Relaxed structures: Pnma GdScO3(100) on I4mm BaSrTi2O6(100) [perovskite (110)]

1 cell of GdScO3(100) on 1 of BaSrTi2O6(100), with [001] along [010]; the film is strained by +2.3% and +0.2% in the plane and −0.8% along its normal. The learned potential PET-MAD placed the film on the substrate, for up to three pairs of terminations. DFT then relaxed up to 6 Å on each side of the interface, with the rest of the substrate held and the rest of the film rigid, and the same atoms of each slab alone.

The interface (7 Ba, 14 Gd, 84 O, 14 Sc, 7 Sr and 14 Ti atoms), relaxed in r2SCAN+rVV10:
140
Lattice="5.5771 0 0 0 7.928 0 0 0 51.84" pbc="T T F"
O 1.207 2.054 6.75
O 4.337 5.779 6.749
Ba 5.574 7.88 7.672
O 2.77 7.865 7.794
Ti 2.512 1.963 7.91
O 2.804 3.895 7.909
Sr 5.548 3.917 7.921
Ti 3.041 5.895 7.918
O 4.341 1.905 9.124
O 1.213 5.858 9.104
O 1.497 1.866 9.399
O 4.062 5.955 9.405
Ti 5.515 1.982 10.634
O 5.566 3.871 10.631
Ti 0.052 5.98 10.632
O 0.016 7.843 10.642
Ba 2.774 3.931 10.675
Sr 2.796 7.917 10.667
O 1.398 1.908 12.037
O 4.179 1.908 12.037
O 1.391 5.872 12.044
O 4.186 5.872 12.044
Ti 2.788 1.984 13.435
O 2.788 3.88 13.435
Sr 0 3.954 13.435
Ti 2.788 5.948 13.435
O 2.788 7.844 13.435
Ba 0 7.895 13.435
O 1.398 1.908 14.833
O 4.179 1.908 14.833
O 1.391 5.872 14.826
O 4.186 5.872 14.826
Ti 0 1.984 16.224
O 0 3.88 16.224
Ba 2.788 3.931 16.224
Ti 0 5.948 16.224
O 0 7.844 16.224
Sr 2.788 7.918 16.224
O 1.398 1.908 17.614
O 4.179 1.908 17.614
O 1.391 5.872 17.622
O 4.186 5.872 17.622
Ti 2.788 1.984 19.012
O 2.788 3.88 19.012
Sr 0 3.954 19.012
Ti 2.788 5.948 19.012
O 2.788 7.844 19.012
Ba 0 7.895 19.012
O 1.386 1.918 20.388
O 4.165 1.888 20.424
O 1.374 5.86 20.381
O 4.169 5.891 20.42
Ti 0.004 1.975 21.788
Ba 2.804 3.93 21.8
O 5.553 3.874 21.77
Ti 0.014 5.963 21.792
O 0.045 7.844 21.8
Sr 2.788 7.915 21.807
O 1.432 1.958 23.141
O 1.41 5.828 23.14
O 4.221 1.867 23.229
O 4.207 5.921 23.245
Sr 0.006 3.927 24.383
O 2.635 7.851 24.53
Ti 2.751 1.948 24.619
Ti 2.753 5.964 24.614
Ba 5.54 7.889 24.605
O 3.114 3.872 24.688
O 1.296 2.324 25.776
O 1.32 5.484 25.78
O 3.857 1.626 26.229
O 3.872 6.165 26.229
Gd 2.761 3.916 27.064
O 0.699 7.871 27.238
Sc 0.058 1.901 27.4
Sc 0.064 5.914 27.396
O 4.978 3.906 27.599
Gd 2.902 7.869 27.641
O 1.704 2.467 28.529
O 1.705 5.349 28.531
O 4.49 1.405 29.062
O 4.491 6.405 29.061
Gd 0.158 3.908 29.867
O 2.142 7.871 29.863
Sc 2.83 1.917 30.199
Sc 2.831 5.897 30.2
O 3.536 3.907 30.478
Gd 5.52 7.869 30.503
O 1.146 2.448 31.329
O 1.147 5.366 31.329
O 3.943 1.358 31.893
O 3.944 6.455 31.892
Gd 2.716 3.906 32.696
O 0.765 7.87 32.731
Sc 0.045 1.925 33.03
Sc 0.044 5.887 33.03
O 4.901 3.906 33.328
Gd 2.95 7.87 33.363
O 1.722 2.491 34.167
O 1.722 5.319 34.168
O 4.51 1.357 34.738
O 4.512 6.453 34.739
Gd 0.161 3.906 35.542
O 2.113 7.869 35.577
Sc 2.833 1.923 35.876
Sc 2.833 5.888 35.875
O 3.553 3.906 36.174
Gd 5.504 7.87 36.209
O 1.156 2.492 37.014
O 1.154 5.32 37.013
O 3.943 1.358 37.585
O 3.944 6.455 37.583
Gd 2.716 3.906 38.387
O 0.765 7.87 38.423
Sc 0.045 1.925 38.721
Sc 0.044 5.887 38.722
O 4.901 3.906 39.02
Gd 2.95 7.87 39.055
O 1.722 2.491 39.859
O 1.722 5.319 39.859
O 4.486 1.377 40.392
O 4.485 6.437 40.39
Gd 0.138 3.906 41.187
O 2.126 7.871 41.325
Sc 2.851 1.948 41.559
Sc 2.85 5.864 41.559
O 3.555 3.907 41.924
Gd 5.455 7.869 41.891
O 1.077 2.423 42.561
O 1.072 5.394 42.557
O 4.016 1.38 43.226
O 4.016 6.434 43.224
O 0.583 7.872 44.117
Gd 2.932 3.905 44.198
Sc 0.237 2.042 44.305
Sc 0.237 5.771 44.304
Gd 2.714 7.871 44.426
O 5.03 3.907 44.713
O 2.069 2.064 45.136
O 2.069 5.745 45.133

The strained slab of Pnma GdScO3(100) alone (14 Gd, 42 O and 14 Sc atoms), relaxed in r2SCAN+rVV10:
70
Lattice="5.5771 0 0 0 7.928 0 0 0 32" pbc="T T F"
O 3.634 1.789 6.69
O 3.634 6.039 6.692
O 0.647 7.877 7.146
Gd 2.971 3.913 7.4
Sc 5.451 1.812 7.533
Sc 5.452 6.015 7.533
O 5.139 3.913 7.684
Gd 2.776 7.879 7.683
O 1.654 2.443 8.628
O 1.654 5.382 8.628
O 4.57 1.447 9.273
O 4.574 6.375 9.275
Gd 0.206 3.914 9.958
O 2.136 7.876 9.97
Sc 2.814 1.907 10.304
Sc 2.815 5.919 10.303
O 3.514 3.912 10.482
Gd 5.529 7.877 10.676
O 1.176 2.46 11.472
O 1.178 5.366 11.473
O 3.946 1.365 12.019
O 3.947 6.462 12.017
Gd 2.719 3.913 12.821
O 0.768 7.877 12.857
Sc 0.048 1.932 13.155
Sc 0.047 5.894 13.155
O 4.904 3.912 13.453
Gd 2.953 7.877 13.489
O 1.725 2.498 14.293
O 1.725 5.326 14.293
O 4.513 1.364 14.863
O 4.516 6.46 14.864
Gd 0.164 3.913 15.668
O 2.116 7.876 15.702
Sc 2.836 1.93 16.002
Sc 2.836 5.895 16
O 3.556 3.912 16.3
Gd 5.507 7.876 16.335
O 1.159 2.499 17.139
O 1.157 5.327 17.138
O 3.946 1.365 17.71
O 3.947 6.462 17.709
Gd 2.719 3.913 18.513
O 0.768 7.877 18.548
Sc 0.048 1.932 18.847
Sc 0.047 5.894 18.847
O 4.904 3.912 19.145
Gd 2.953 7.877 19.18
O 1.725 2.498 19.984
O 1.725 5.326 19.985
O 4.489 1.384 20.517
O 4.488 6.444 20.516
Gd 0.141 3.913 21.313
O 2.129 7.878 21.451
Sc 2.854 1.955 21.684
Sc 2.853 5.871 21.684
O 3.558 3.914 22.05
Gd 5.458 7.876 22.016
O 1.08 2.429 22.686
O 1.075 5.401 22.682
O 4.019 6.441 23.35
O 4.019 1.387 23.352
O 0.586 7.879 24.243
Gd 2.935 3.912 24.323
Sc 0.24 2.048 24.431
Sc 0.24 5.778 24.43
Gd 2.717 7.878 24.552
O 5.034 3.914 24.839
O 2.072 2.071 25.261
O 2.072 5.752 25.258
